Relaxed structures: I4/mmm In(001) on Cmc21 MoP2(010)

3 cells of In(001) on 2 of MoP2(010), with [100] along [100]; the film is strained by +0.6% and −4.6% in the plane and +4.5% along its normal. The learned potential PET-MAD placed the film on the substrate, for up to three pairs of terminations. DFT then relaxed up to 6 Å on each side of the interface, with the rest of the substrate held and the rest of the film rigid, and the same atoms of each slab alone.

The interface (In15Mo12P24), relaxed in r2SCAN+rVV10:
51
Lattice="3.1557 0 0 0 9.9801 0 0 0 40.96" pbc="T T F"
P 1.571 3.589 6.745
P 1.571 8.579 6.745
P 1.575 1.905 8.147
Mo 3.153 4.972 8.098
P 1.575 6.895 8.147
Mo 3.153 9.962 8.098
P 1.574 4.399 9.83
P 1.574 9.389 9.83
Mo 3.151 2.489 10.062
Mo 3.151 7.479 10.062
P 1.571 1.008 11.267
P 1.571 5.998 11.267
P 0 3.476 12.359
P 0 8.466 12.359
Mo 1.578 0 13.557
Mo 1.578 4.99 13.557
P 0 1.903 13.828
P 0 6.893 13.828
P 0 4.398 15.376
P 0 9.388 15.376
Mo 1.578 2.495 15.647
Mo 1.578 7.485 15.647
P 0 0.981 16.845
P 0 5.971 16.845
P 1.578 3.502 17.936
P 1.578 8.495 17.937
Mo 0 0.007 19.166
Mo 0 4.999 19.16
P 1.578 1.903 19.374
P 1.578 6.897 19.375
P 1.578 4.412 21.015
P 1.578 9.404 21.034
Mo 0 2.515 21.148
Mo 0 7.502 21.153
P 1.578 1.117 22.404
P 1.578 6.092 22.402
In 0 3.486 23.841
In 0.001 8.395 23.874
In 1.579 0.741 25.143
In 1.579 5.897 25.211
In 1.573 3.262 26.78
In 1.576 8.314 27.12
In 3.147 3.313 29.566
In 3.147 6.64 29.566
In 3.147 9.967 29.566
In 1.569 1.641 31.987
In 1.569 4.968 31.987
In 1.569 8.295 31.987
In 3.146 3.308 34.417
In 3.146 6.635 34.417
In 3.146 9.962 34.417

The strained slab of I4/mmm In(001) alone (In15), relaxed in r2SCAN+rVV10:
15
Lattice="3.1557 0 0 0 9.9801 0 0 0 23.04" pbc="T T F"
In 3.134 0.046 6.473
In 3.134 3.372 6.473
In 3.134 6.699 6.473
In 1.557 1.709 8.984
In 1.557 5.036 8.984
In 1.557 8.363 8.984
In 3.136 0.048 11.519
In 3.136 3.375 11.519
In 3.136 6.702 11.519
In 1.558 1.703 13.939
In 1.558 5.03 13.939
In 1.558 8.357 13.939
In 3.136 0.043 16.37
In 3.136 3.37 16.37
In 3.136 6.697 16.37
